Relaxed structures from a DFT study of an adlayer of atomic Cl on Mo(111)

They can include metastable forms and reference structures, such as a clean host or a free molecule. Learned potentials proposed many of the starting structures, and made any amorphous part.

A slab (Cl8Mo84), relaxed in rev-vdW-DF2 with the first 42 atoms held:
92
Lattice="11.7814 0 0 -5.8907 10.203 0 0 0 25" pbc="T T F"
Mo 9.257 0.486 6
Mo 1.683 1.943 6
Mo 5.891 3.401 6
Mo -1.683 4.859 6
Mo 2.525 6.316 6
Mo 6.732 7.774 6
Mo -0.841 9.231 6
Mo 6.732 0.972 6.909
Mo -0.841 2.429 6.909
Mo 3.366 3.887 6.909
Mo 7.574 5.344 6.909
Mo 0 6.802 6.909
Mo 4.208 8.26 6.909
Mo -3.366 9.717 6.909
Mo 0 0 7.818
Mo 4.208 1.458 7.818
Mo 8.415 2.915 7.818
Mo 0.842 4.373 7.818
Mo 5.049 5.83 7.818
Mo -2.525 7.288 7.818
Mo 1.683 8.745 7.818
Mo 9.257 0.486 8.727
Mo 1.683 1.943 8.727
Mo 5.891 3.401 8.727
Mo -1.683 4.859 8.727
Mo 2.525 6.316 8.727
Mo 6.732 7.774 8.727
Mo -0.841 9.231 8.727
Mo 6.732 0.972 9.636
Mo -0.841 2.429 9.636
Mo 3.366 3.887 9.636
Mo 7.574 5.344 9.636
Mo 0 6.802 9.636
Mo 4.208 8.26 9.636
Mo -3.366 9.717 9.636
Mo 0 0 10.545
Mo 4.208 1.458 10.545
Mo 8.415 2.915 10.545
Mo 0.842 4.373 10.545
Mo 5.049 5.83 10.545
Mo -2.525 7.288 10.545
Mo 1.683 8.745 10.545
Mo 9.258 0.473 11.461
Mo 1.682 1.943 11.473
Mo 5.874 3.4 11.463
Mo -1.673 4.867 11.463
Mo 2.522 6.312 11.477
Mo 6.728 7.772 11.471
Mo -0.842 9.228 11.473
Mo 6.729 0.973 12.345
Mo -0.844 2.425 12.34
Mo 7.572 5.34 12.345
Mo -3.369 9.709 12.339
Mo 3.357 3.882 12.366
Mo 0.015 6.804 12.364
Mo 4.206 8.24 12.361
Mo 8.41 2.915 13.243
Mo 4.199 1.452 13.344
Mo 0.838 4.375 13.348
Mo 5.04 5.808 13.337
Mo -2.521 7.282 13.336
Mo 1.69 8.746 13.341
Mo 5.879 10.194 13.333
Mo 9.243 0.5 14.159
Mo 1.697 1.937 14.165
Mo 5.893 3.394 14.182
Mo -1.699 4.844 14.16
Mo 2.524 6.304 14.229
Mo 6.718 7.788 14.166
Mo -0.857 9.209 14.166
Mo 6.749 1.013 15.044
Mo -0.891 2.426 15.036
Mo 7.586 5.312 15.046
Mo -3.386 9.701 15.041
Mo 3.338 3.852 15.1
Mo 0.019 6.839 15.073
Mo 4.229 8.221 15.069
Mo -0.029 0.052 15.836
Mo 0.77 4.335 15.845
Mo 5.104 5.805 15.847
Mo -2.562 7.237 15.838
Mo 1.69 8.808 15.843
Mo 4.224 1.367 15.859
Mo 8.402 2.911 15.874
Cl 6.223 0.282 17.366
Cl 0.01 2.28 17.363
Cl -0.492 6.159 17.391
Cl 7.273 6.222 17.37
Cl 3.903 8.977 17.396
Cl -3.155 10.027 17.444
Cl 3.993 4.15 17.459
Cl 8.405 2.967 18.143

A slab (Cl8Mo84), relaxed in rev-vdW-DF2 with the first 42 atoms held:
92
Lattice="11.7814 0 0 -5.8907 10.203 0 0 0 25" pbc="T T F"
Mo 9.257 0.486 6
Mo 1.683 1.943 6
Mo 5.891 3.401 6
Mo -1.683 4.859 6
Mo 2.525 6.316 6
Mo 6.732 7.774 6
Mo -0.841 9.231 6
Mo 6.732 0.972 6.909
Mo -0.841 2.429 6.909
Mo 3.366 3.887 6.909
Mo 7.574 5.344 6.909
Mo 0 6.802 6.909
Mo 4.208 8.26 6.909
Mo -3.366 9.717 6.909
Mo 0 0 7.818
Mo 4.208 1.458 7.818
Mo 8.415 2.915 7.818
Mo 0.842 4.373 7.818
Mo 5.049 5.83 7.818
Mo -2.525 7.288 7.818
Mo 1.683 8.745 7.818
Mo 9.257 0.486 8.727
Mo 1.683 1.943 8.727
Mo 5.891 3.401 8.727
Mo -1.683 4.859 8.727
Mo 2.525 6.316 8.727
Mo 6.732 7.774 8.727
Mo -0.841 9.231 8.727
Mo 6.732 0.972 9.636
Mo -0.841 2.429 9.636
Mo 3.366 3.887 9.636
Mo 7.574 5.344 9.636
Mo 0 6.802 9.636
Mo 4.208 8.26 9.636
Mo -3.366 9.717 9.636
Mo 0 0 10.545
Mo 4.208 1.458 10.545
Mo 8.415 2.915 10.545
Mo 0.842 4.373 10.545
Mo 5.049 5.83 10.545
Mo -2.525 7.288 10.545
Mo 1.683 8.745 10.545
Mo 9.257 0.485 11.477
Mo 1.679 1.942 11.474
Mo 5.89 3.398 11.469
Mo -1.677 4.843 11.463
Mo 2.523 6.317 11.473
Mo 6.717 7.776 11.463
Mo -0.834 9.237 11.462
Mo 3.371 3.882 12.337
Mo 7.575 5.34 12.346
Mo -0.006 6.792 12.344
Mo -3.367 9.712 12.341
Mo 6.745 0.976 12.36
Mo -0.837 2.419 12.367
Mo 4.195 8.265 12.364
Mo -2.532 7.278 13.243
Mo 4.21 1.447 13.334
Mo 8.427 2.916 13.338
Mo 0.84 4.365 13.344
Mo 5.042 5.832 13.335
Mo 1.669 8.749 13.342
Mo 5.88 10.194 13.348
Mo 9.254 0.49 14.226
Mo 1.666 1.956 14.167
Mo 5.871 3.381 14.165
Mo -1.693 4.861 14.187
Mo 2.538 6.312 14.163
Mo 6.74 7.765 14.163
Mo -0.861 9.213 14.158
Mo 3.376 3.869 15.037
Mo -0.057 6.792 15.043
Mo -3.355 9.669 15.037
Mo 6.74 1.006 15.067
Mo -0.814 2.419 15.101
Mo 7.578 5.368 15.05
Mo 4.153 8.25 15.075
Mo 4.158 1.406 15.835
Mo 8.391 2.968 15.849
Mo 5.086 5.817 15.839
Mo 1.61 8.719 15.841
Mo -5.84 10.16 15.845
Mo 0.902 4.437 15.859
Mo -2.534 7.273 15.875
Cl 2.217 0.332 17.363
Cl 6.27 0.341 17.397
Cl 3.002 3.953 17.442
Cl 6.947 4.643 17.371
Cl 0.835 6.701 17.365
Cl 4.998 8.161 17.392
Cl -1.422 2.777 17.467
Cl -2.572 7.26 18.144

A slab (Cl8Mo84), relaxed in rev-vdW-DF2 with the first 42 atoms held:
92
Lattice="11.7814 0 0 -5.8907 10.203 0 0 0 25" pbc="T T F"
Mo 9.257 0.486 6
Mo 1.683 1.943 6
Mo 5.891 3.401 6
Mo -1.683 4.859 6
Mo 2.525 6.316 6
Mo 6.732 7.774 6
Mo -0.841 9.231 6
Mo 6.732 0.972 6.909
Mo -0.841 2.429 6.909
Mo 3.366 3.887 6.909
Mo 7.574 5.344 6.909
Mo 0 6.802 6.909
Mo 4.208 8.26 6.909
Mo -3.366 9.717 6.909
Mo 0 0 7.818
Mo 4.208 1.458 7.818
Mo 8.415 2.915 7.818
Mo 0.842 4.373 7.818
Mo 5.049 5.83 7.818
Mo -2.525 7.288 7.818
Mo 1.683 8.745 7.818
Mo 9.257 0.486 8.727
Mo 1.683 1.943 8.727
Mo 5.891 3.401 8.727
Mo -1.683 4.859 8.727
Mo 2.525 6.316 8.727
Mo 6.732 7.774 8.727
Mo -0.841 9.231 8.727
Mo 6.732 0.972 9.636
Mo -0.841 2.429 9.636
Mo 3.366 3.887 9.636
Mo 7.574 5.344 9.636
Mo 0 6.802 9.636
Mo 4.208 8.26 9.636
Mo -3.366 9.717 9.636
Mo 0 0 10.545
Mo 4.208 1.458 10.545
Mo 8.415 2.915 10.545
Mo 0.842 4.373 10.545
Mo 5.049 5.83 10.545
Mo -2.525 7.288 10.545
Mo 1.683 8.745 10.545
Mo 9.252 0.485 11.477
Mo 1.679 1.941 11.473
Mo 5.889 3.397 11.473
Mo -1.681 4.843 11.463
Mo 2.523 6.317 11.47
Mo 6.72 7.774 11.461
Mo -0.834 9.243 11.465
Mo 3.363 3.887 12.336
Mo 7.574 5.34 12.342
Mo -0.004 6.798 12.345
Mo -3.361 9.713 12.345
Mo 6.734 0.976 12.367
Mo -0.846 2.411 12.364
Mo 4.194 8.262 12.359
Mo -2.522 7.283 13.244
Mo 4.205 1.456 13.345
Mo 8.415 2.907 13.348
Mo 0.833 4.363 13.334
Mo 5.046 5.833 13.333
Mo 1.667 8.752 13.339
Mo 5.884 10.183 13.34
Mo 9.242 0.477 14.223
Mo 1.664 1.956 14.163
Mo 5.875 3.377 14.166
Mo -1.695 4.869 14.164
Mo 2.537 6.307 14.164
Mo 6.745 7.763 14.159
Mo -0.851 9.223 14.189
Mo 3.36 3.9 15.035
Mo 7.596 5.374 15.038
Mo -0.036 6.79 15.05
Mo -3.346 9.667 15.043
Mo 6.714 0.996 15.103
Mo -0.826 2.38 15.072
Mo 4.162 8.242 15.069
Mo 8.409 2.974 15.847
Mo 0.806 4.412 15.837
Mo 5.098 5.804 15.836
Mo 1.64 8.694 15.847
Mo -5.845 10.151 15.841
Mo 4.099 1.483 15.858
Mo -2.527 7.284 15.875
Cl 2.185 0.297 17.365
Cl -1.154 3.157 17.391
Cl 3.528 3.551 17.442
Cl 7.015 4.673 17.363
Cl 0.91 6.605 17.37
Cl 4.975 8.19 17.398
Cl 6.785 0.305 17.473
Cl -2.48 7.272 18.144

A slab (Cl8Mo84), relaxed in rev-vdW-DF2 with the first 42 atoms held:
92
Lattice="11.7814 0 0 -5.8907 10.203 0 0 0 25" pbc="T T F"
Mo 9.257 0.486 6
Mo 1.683 1.943 6
Mo 5.891 3.401 6
Mo -1.683 4.859 6
Mo 2.525 6.316 6
Mo 6.732 7.774 6
Mo -0.841 9.231 6
Mo 6.732 0.972 6.909
Mo -0.841 2.429 6.909
Mo 3.366 3.887 6.909
Mo 7.574 5.344 6.909
Mo 0 6.802 6.909
Mo 4.208 8.26 6.909
Mo -3.366 9.717 6.909
Mo 0 0 7.818
Mo 4.208 1.458 7.818
Mo 8.415 2.915 7.818
Mo 0.842 4.373 7.818
Mo 5.049 5.83 7.818
Mo -2.525 7.288 7.818
Mo 1.683 8.745 7.818
Mo 9.257 0.486 8.727
Mo 1.683 1.943 8.727
Mo 5.891 3.401 8.727
Mo -1.683 4.859 8.727
Mo 2.525 6.316 8.727
Mo 6.732 7.774 8.727
Mo -0.841 9.231 8.727
Mo 6.732 0.972 9.636
Mo -0.841 2.429 9.636
Mo 3.366 3.887 9.636
Mo 7.574 5.344 9.636
Mo 0 6.802 9.636
Mo 4.208 8.26 9.636
Mo -3.366 9.717 9.636
Mo 0 0 10.545
Mo 4.208 1.458 10.545
Mo 8.415 2.915 10.545
Mo 0.842 4.373 10.545
Mo 5.049 5.83 10.545
Mo -2.525 7.288 10.545
Mo 1.683 8.745 10.545
Mo 9.259 0.47 11.463
Mo 1.682 1.944 11.47
Mo 5.879 3.402 11.461
Mo -1.675 4.87 11.465
Mo 2.52 6.315 11.477
Mo 6.728 7.771 11.473
Mo -0.843 9.227 11.473
Mo 6.733 0.967 12.341
Mo -0.845 2.426 12.345
Mo 7.579 5.34 12.345
Mo -3.369 9.717 12.337
Mo 3.353 3.889 12.36
Mo 0.002 6.806 12.367
Mo 4.203 8.241 12.364
Mo 8.417 2.91 13.243
Mo 4.205 1.46 13.334
Mo 0.826 4.38 13.339
Mo 5.043 5.811 13.34
Mo -2.527 7.286 13.345
Mo 1.684 8.737 13.347
Mo 5.882 10.193 13.334
Mo 9.244 0.496 14.163
Mo 1.696 1.934 14.164
Mo 5.904 3.391 14.159
Mo -1.693 4.85 14.188
Mo 2.51 6.307 14.224
Mo 6.714 7.786 14.164
Mo -0.857 9.208 14.166
Mo 6.754 1.002 15.038
Mo -0.878 2.418 15.049
Mo 7.595 5.295 15.043
Mo -3.373 9.73 15.037
Mo 3.32 3.868 15.07
Mo -0.017 6.827 15.102
Mo 4.223 8.21 15.072
Mo 11.744 0.041 15.837
Mo 4.258 1.431 15.837
Mo 0.797 4.321 15.847
Mo 5.095 5.778 15.841
Mo 1.678 8.806 15.847
Mo 8.413 2.912 15.875
Mo -2.629 7.312 15.858
Cl 6.181 0.299 17.363
Cl 0.068 2.232 17.37
Cl 4.135 3.805 17.398
Cl 7.233 6.129 17.365
Cl 3.901 8.992 17.39
Cl -3.186 9.382 17.442
Cl 0.028 6.129 17.471
Cl 8.461 2.903 18.144

A slab (Cl9Mo84), relaxed in rev-vdW-DF2 with the first 42 atoms held:
93
Lattice="11.7814 0 0 -5.8907 10.203 0 0 0 25" pbc="T T F"
Mo 9.257 0.486 6
Mo 1.683 1.943 6
Mo 5.891 3.401 6
Mo -1.683 4.859 6
Mo 2.525 6.316 6
Mo 6.732 7.774 6
Mo -0.841 9.231 6
Mo 6.732 0.972 6.909
Mo -0.841 2.429 6.909
Mo 3.366 3.887 6.909
Mo 7.574 5.344 6.909
Mo 0 6.802 6.909
Mo 4.208 8.26 6.909
Mo -3.366 9.717 6.909
Mo 0 0 7.818
Mo 4.208 1.458 7.818
Mo 8.415 2.915 7.818
Mo 0.842 4.373 7.818
Mo 5.049 5.83 7.818
Mo -2.525 7.288 7.818
Mo 1.683 8.745 7.818
Mo 9.257 0.486 8.727
Mo 1.683 1.943 8.727
Mo 5.891 3.401 8.727
Mo -1.683 4.859 8.727
Mo 2.525 6.316 8.727
Mo 6.732 7.774 8.727
Mo -0.841 9.231 8.727
Mo 6.732 0.972 9.636
Mo -0.841 2.429 9.636
Mo 3.366 3.887 9.636
Mo 7.574 5.344 9.636
Mo 0 6.802 9.636
Mo 4.208 8.26 9.636
Mo -3.366 9.717 9.636
Mo 0 0 10.545
Mo 4.208 1.458 10.545
Mo 8.415 2.915 10.545
Mo 0.842 4.373 10.545
Mo 5.049 5.83 10.545
Mo -2.525 7.288 10.545
Mo 1.683 8.745 10.545
Mo 9.262 0.496 11.474
Mo 1.664 1.947 11.467
Mo 5.903 3.41 11.462
Mo -1.685 4.848 11.475
Mo 2.516 6.312 11.466
Mo 6.732 7.773 11.461
Mo -0.839 9.219 11.456
Mo 6.734 0.971 12.341
Mo 3.369 3.878 12.345
Mo 4.2 8.262 12.333
Mo -3.369 9.72 12.335
Mo -0.853 2.45 12.405
Mo 7.595 5.334 12.361
Mo -0.009 6.778 12.357
Mo 4.2 1.455 13.241
Mo -0.005 0.01 13.335
Mo 0.83 4.349 13.341
Mo 5.035 5.827 13.318
Mo -2.517 7.272 13.325
Mo 1.681 8.752 13.32
Mo 8.424 2.918 13.353
Mo 6.722 7.739 14.128
Mo -0.851 9.252 14.143
Mo 9.29 0.5 14.185
Mo 1.667 1.945 14.208
Mo 5.869 3.379 14.16
Mo 2.509 6.324 14.152
Mo -1.698 4.849 14.34
Mo 6.67 0.97 15.044
Mo 3.409 3.844 15.049
Mo 0.045 6.846 15.038
Mo 4.181 8.25 15.021
Mo -3.336 9.722 15.027
Mo 7.492 5.397 15.057
Mo -0.836 2.321 15.259
Mo 8.312 2.897 15.832
Mo 0.912 4.416 15.818
Mo 5.003 5.824 15.85
Mo -2.504 7.352 15.821
Mo 1.651 8.809 15.831
Mo 5.958 10.029 15.846
Mo 4.201 1.455 15.876
Cl -1.447 4.353 16.901
Cl 7.619 0.814 17.356
Cl 2.899 4.66 17.362
Cl 6.946 4.756 17.385
Cl -0.243 7.635 17.371
Cl 4.544 7.913 17.414
Cl -3.83 8.959 17.362
Cl -0.352 1.472 17.59
Cl 4.229 1.479 18.145

A slab (Cl9Mo84), relaxed in rev-vdW-DF2 with the first 42 atoms held:
93
Lattice="11.7814 0 0 -5.8907 10.203 0 0 0 25" pbc="T T F"
Mo 9.257 0.486 6
Mo 1.683 1.943 6
Mo 5.891 3.401 6
Mo -1.683 4.859 6
Mo 2.525 6.316 6
Mo 6.732 7.774 6
Mo -0.841 9.231 6
Mo 6.732 0.972 6.909
Mo -0.841 2.429 6.909
Mo 3.366 3.887 6.909
Mo 7.574 5.344 6.909
Mo 0 6.802 6.909
Mo 4.208 8.26 6.909
Mo -3.366 9.717 6.909
Mo 0 0 7.818
Mo 4.208 1.458 7.818
Mo 8.415 2.915 7.818
Mo 0.842 4.373 7.818
Mo 5.049 5.83 7.818
Mo -2.525 7.288 7.818
Mo 1.683 8.745 7.818
Mo 9.257 0.486 8.727
Mo 1.683 1.943 8.727
Mo 5.891 3.401 8.727
Mo -1.683 4.859 8.727
Mo 2.525 6.316 8.727
Mo 6.732 7.774 8.727
Mo -0.841 9.231 8.727
Mo 6.732 0.972 9.636
Mo -0.841 2.429 9.636
Mo 3.366 3.887 9.636
Mo 7.574 5.344 9.636
Mo 0 6.802 9.636
Mo 4.208 8.26 9.636
Mo -3.366 9.717 9.636
Mo 0 0 10.545
Mo 4.208 1.458 10.545
Mo 8.415 2.915 10.545
Mo 0.842 4.373 10.545
Mo 5.049 5.83 10.545
Mo -2.525 7.288 10.545
Mo 1.683 8.745 10.545
Mo 9.245 0.485 11.468
Mo 1.686 1.948 11.467
Mo 5.89 3.39 11.468
Mo -1.689 4.852 11.469
Mo 2.518 6.313 11.465
Mo 6.737 7.769 11.457
Mo -0.842 9.233 11.466
Mo -0.841 2.418 12.345
Mo -0.003 6.799 12.332
Mo -3.374 9.712 12.35
Mo 6.728 0.966 12.361
Mo 3.369 3.886 12.363
Mo 7.56 5.329 12.351
Mo 4.216 8.253 12.35
Mo 4.203 1.464 13.343
Mo 8.408 2.899 13.344
Mo 0.843 4.364 13.335
Mo 5.051 5.831 13.271
Mo -2.55 7.282 13.31
Mo 1.684 8.739 13.327
Mo 5.882 10.187 13.268
Mo -1.692 4.862 14.138
Mo -0.835 9.235 14.145
Mo 9.258 0.479 14.189
Mo 1.656 1.914 14.163
Mo 5.873 3.409 14.198
Mo 2.544 6.305 14.175
Mo 6.702 7.759 14.206
Mo -0.046 6.792 15.009
Mo 6.724 0.945 15.083
Mo -0.83 2.392 15.051
Mo 3.378 3.924 15.084
Mo 7.568 5.326 15.085
Mo 4.208 8.252 15.093
Mo -3.397 9.72 15.051
Mo 4.163 1.414 15.838
Mo 8.438 2.945 15.848
Mo 0.804 4.359 15.838
Mo -2.509 7.334 15.814
Mo 1.645 8.672 15.832
Mo 5.034 5.796 15.898
Mo 5.893 10.178 15.887
Cl 2.749 3.089 17.327
Cl -2.359 9.482 17.343
Cl 6.922 1.615 17.446
Cl -1.129 3.184 17.359
Cl 8.293 5.738 17.433
Cl 0.536 6.6 17.382
Cl 3.469 8.635 17.441
Cl 0.434 0.196 18.113
Cl 4.957 5.553 18.152

A slab (Cl9Mo84), relaxed in rev-vdW-DF2 with the first 42 atoms held:
93
Lattice="11.7814 0 0 -5.8907 10.203 0 0 0 25" pbc="T T F"
Mo 9.257 0.486 6
Mo 1.683 1.943 6
Mo 5.891 3.401 6
Mo -1.683 4.859 6
Mo 2.525 6.316 6
Mo 6.732 7.774 6
Mo -0.841 9.231 6
Mo 6.732 0.972 6.909
Mo -0.841 2.429 6.909
Mo 3.366 3.887 6.909
Mo 7.574 5.344 6.909
Mo 0 6.802 6.909
Mo 4.208 8.26 6.909
Mo -3.366 9.717 6.909
Mo 0 0 7.818
Mo 4.208 1.458 7.818
Mo 8.415 2.915 7.818
Mo 0.842 4.373 7.818
Mo 5.049 5.83 7.818
Mo -2.525 7.288 7.818
Mo 1.683 8.745 7.818
Mo 9.257 0.486 8.727
Mo 1.683 1.943 8.727
Mo 5.891 3.401 8.727
Mo -1.683 4.859 8.727
Mo 2.525 6.316 8.727
Mo 6.732 7.774 8.727
Mo -0.841 9.231 8.727
Mo 6.732 0.972 9.636
Mo -0.841 2.429 9.636
Mo 3.366 3.887 9.636
Mo 7.574 5.344 9.636
Mo 0 6.802 9.636
Mo 4.208 8.26 9.636
Mo -3.366 9.717 9.636
Mo 0 0 10.545
Mo 4.208 1.458 10.545
Mo 8.415 2.915 10.545
Mo 0.842 4.373 10.545
Mo 5.049 5.83 10.545
Mo -2.525 7.288 10.545
Mo 1.683 8.745 10.545
Mo 9.246 0.486 11.457
Mo 1.697 1.957 11.469
Mo 5.881 3.403 11.476
Mo -1.686 4.855 11.462
Mo 2.529 6.304 11.474
Mo 6.732 7.755 11.461
Mo -0.842 9.237 11.467
Mo -0.834 2.424 12.335
Mo 0.008 6.8 12.332
Mo 4.209 8.251 12.341
Mo -3.375 9.712 12.344
Mo 6.717 0.985 12.356
Mo 3.39 3.88 12.403
Mo 7.555 5.326 12.361
Mo 0 -0.001 13.242
Mo 4.189 1.47 13.342
Mo 8.395 2.907 13.326
Mo 0.852 4.364 13.336
Mo -2.523 7.291 13.318
Mo 1.689 8.736 13.318
Mo 5.045 5.813 13.354
Mo 9.274 0.474 14.143
Mo -1.713 4.874 14.128
Mo 1.689 1.948 14.209
Mo 2.516 6.273 14.183
Mo 6.718 7.794 14.163
Mo -0.831 9.228 14.153
Mo 5.882 3.406 14.341
Mo 6.743 0.895 15.036
Mo -0.857 2.389 15.025
Mo 0.005 6.82 15.021
Mo 4.236 8.304 15.044
Mo -3.424 9.686 15.048
Mo 7.654 5.375 15.057
Mo 3.265 3.921 15.262
Mo 4.201 1.362 15.818
Mo 8.454 2.855 15.82
Mo 0.651 4.387 15.846
Mo 5.074 5.913 15.834
Mo -2.518 7.32 15.849
Mo 1.746 8.727 15.831
Mo 5.887 10.197 15.876
Cl 5.33 3.439 16.9
Cl 7.579 0.768 17.367
Cl -1.27 3.206 17.361
Cl 7.379 6.164 17.387
Cl -0.477 6.684 17.413
Cl 3.624 7.564 17.355
Cl -2.474 9.722 17.366
Cl 2.289 3.946 17.591
Cl 5.888 10.174 18.145

A slab (Cl9Mo84), relaxed in rev-vdW-DF2 with the first 42 atoms held:
93
Lattice="11.7814 0 0 -5.8907 10.203 0 0 0 25" pbc="T T F"
Mo 9.257 0.486 6
Mo 1.683 1.943 6
Mo 5.891 3.401 6
Mo -1.683 4.859 6
Mo 2.525 6.316 6
Mo 6.732 7.774 6
Mo -0.841 9.231 6
Mo 6.732 0.972 6.909
Mo -0.841 2.429 6.909
Mo 3.366 3.887 6.909
Mo 7.574 5.344 6.909
Mo 0 6.802 6.909
Mo 4.208 8.26 6.909
Mo -3.366 9.717 6.909
Mo 0 0 7.818
Mo 4.208 1.458 7.818
Mo 8.415 2.915 7.818
Mo 0.842 4.373 7.818
Mo 5.049 5.83 7.818
Mo -2.525 7.288 7.818
Mo 1.683 8.745 7.818
Mo 9.257 0.486 8.727
Mo 1.683 1.943 8.727
Mo 5.891 3.401 8.727
Mo -1.683 4.859 8.727
Mo 2.525 6.316 8.727
Mo 6.732 7.774 8.727
Mo -0.841 9.231 8.727
Mo 6.732 0.972 9.636
Mo -0.841 2.429 9.636
Mo 3.366 3.887 9.636
Mo 7.574 5.344 9.636
Mo 0 6.802 9.636
Mo 4.208 8.26 9.636
Mo -3.366 9.717 9.636
Mo 0 0 10.545
Mo 4.208 1.458 10.545
Mo 8.415 2.915 10.545
Mo 0.842 4.373 10.545
Mo 5.049 5.83 10.545
Mo -2.525 7.288 10.545
Mo 1.683 8.745 10.545
Mo 9.253 0.488 11.469
Mo 1.675 1.936 11.456
Mo 5.895 3.409 11.468
Mo -1.692 4.857 11.468
Mo 2.522 6.317 11.469
Mo 6.732 7.77 11.463
Mo -0.843 9.221 11.466
Mo 6.724 0.972 12.341
Mo 4.202 8.255 12.329
Mo -3.368 9.72 12.348
Mo -0.843 2.436 12.355
Mo 3.357 3.876 12.354
Mo 7.573 5.34 12.357
Mo -0.002 6.789 12.365
Mo 0.003 0.008 13.321
Mo 4.194 1.464 13.262
Mo 8.408 2.917 13.341
Mo 0.842 4.352 13.278
Mo 5.036 5.819 13.325
Mo -2.521 7.276 13.34
Mo 1.666 8.735 13.332
Mo 9.262 0.474 14.137
Mo 6.732 7.748 14.132
Mo 1.679 1.96 14.212
Mo 5.874 3.389 14.191
Mo -1.672 4.841 14.197
Mo 2.503 6.296 14.191
Mo -0.865 9.255 14.158
Mo 6.695 0.97 15.043
Mo 4.201 8.276 15.011
Mo -3.356 9.729 15.049
Mo -0.848 2.413 15.095
Mo 3.368 3.869 15.11
Mo 7.551 5.348 15.078
Mo 0.009 6.741 15.076
Mo 8.414 2.862 15.843
Mo 5.025 5.897 15.84
Mo -2.545 7.323 15.835
Mo 1.621 8.796 15.825
Mo 5.897 10.11 15.83
Mo 4.176 1.452 15.885
Mo 0.801 4.385 15.905
Cl -0.331 7.755 17.316
Cl -3.956 8.963 17.346
Cl 7.548 0.773 17.359
Cl -0.856 1.591 17.438
Cl 8.033 4.835 17.442
Cl 4.434 7.917 17.416
Cl 3.959 4.436 17.458
Cl 4.201 1.084 18.128
Cl 0.546 4.591 18.153

A slab (Cl11Mo84), relaxed in rev-vdW-DF2 with the first 42 atoms held:
95
Lattice="11.7814 0 0 -5.8907 10.203 0 0 0 25" pbc="T T F"
Mo 9.257 0.486 6
Mo 1.683 1.943 6
Mo 5.891 3.401 6
Mo -1.683 4.859 6
Mo 2.525 6.316 6
Mo 6.732 7.774 6
Mo -0.841 9.231 6
Mo 6.732 0.972 6.909
Mo -0.841 2.429 6.909
Mo 3.366 3.887 6.909
Mo 7.574 5.344 6.909
Mo 0 6.802 6.909
Mo 4.208 8.26 6.909
Mo -3.366 9.717 6.909
Mo 0 0 7.818
Mo 4.208 1.458 7.818
Mo 8.415 2.915 7.818
Mo 0.842 4.373 7.818
Mo 5.049 5.83 7.818
Mo -2.525 7.288 7.818
Mo 1.683 8.745 7.818
Mo 9.257 0.486 8.727
Mo 1.683 1.943 8.727
Mo 5.891 3.401 8.727
Mo -1.683 4.859 8.727
Mo 2.525 6.316 8.727
Mo 6.732 7.774 8.727
Mo -0.841 9.231 8.727
Mo 6.732 0.972 9.636
Mo -0.841 2.429 9.636
Mo 3.366 3.887 9.636
Mo 7.574 5.344 9.636
Mo 0 6.802 9.636
Mo 4.208 8.26 9.636
Mo -3.366 9.717 9.636
Mo 0 0 10.545
Mo 4.208 1.458 10.545
Mo 8.415 2.915 10.545
Mo 0.842 4.373 10.545
Mo 5.049 5.83 10.545
Mo -2.525 7.288 10.545
Mo 1.683 8.745 10.545
Mo 9.245 0.478 11.463
Mo 1.689 1.949 11.47
Mo 5.886 3.398 11.473
Mo -1.674 4.859 11.459
Mo 2.533 6.314 11.467
Mo 6.72 7.769 11.455
Mo -0.842 9.231 11.45
Mo 6.74 0.979 12.331
Mo -0.843 2.407 12.332
Mo 7.567 5.344 12.343
Mo 0.03 6.79 12.324
Mo -3.396 9.709 12.326
Mo 3.356 3.902 12.412
Mo 4.211 8.242 12.413
Mo 4.202 1.481 13.338
Mo 8.415 2.912 13.314
Mo 0.877 4.366 13.326
Mo 5.043 5.817 13.259
Mo -2.561 7.289 13.299
Mo 1.703 8.732 13.341
Mo 5.866 10.178 13.278
Mo -1.668 4.862 14.11
Mo -0.856 9.233 14.072
Mo 9.259 0.478 14.205
Mo 1.681 1.938 14.158
Mo 5.87 3.407 14.204
Mo 6.674 7.766 14.316
Mo 2.584 6.32 14.369
Mo 6.742 0.967 15.001
Mo -0.858 2.397 15.024
Mo 7.668 5.306 15.02
Mo -0.092 6.816 14.975
Mo -3.352 9.733 14.989
Mo 4.12 8.45 15.33
Mo 3.385 3.753 15.375
Mo 5.028 5.823 15.707
Mo 8.471 3.005 15.822
Mo 0.762 4.311 15.797
Mo -2.465 7.32 15.833
Mo 0.034 0.14 15.902
Mo 4.207 1.266 15.874
Mo 1.469 8.796 15.859
Cl 2.713 5.691 16.891
Cl 6.031 7.751 16.852
Cl 5.363 3.87 17.207
Cl -1.115 3.391 17.294
Cl 6.307 0.628 17.389
Cl 2.456 2.567 17.362
Cl 8.28 5.593 17.41
Cl -0.173 7.274 17.378
Cl -2.777 9.392 17.358
Cl 3.154 8.775 17.604
Cl -0.05 0.529 18.174
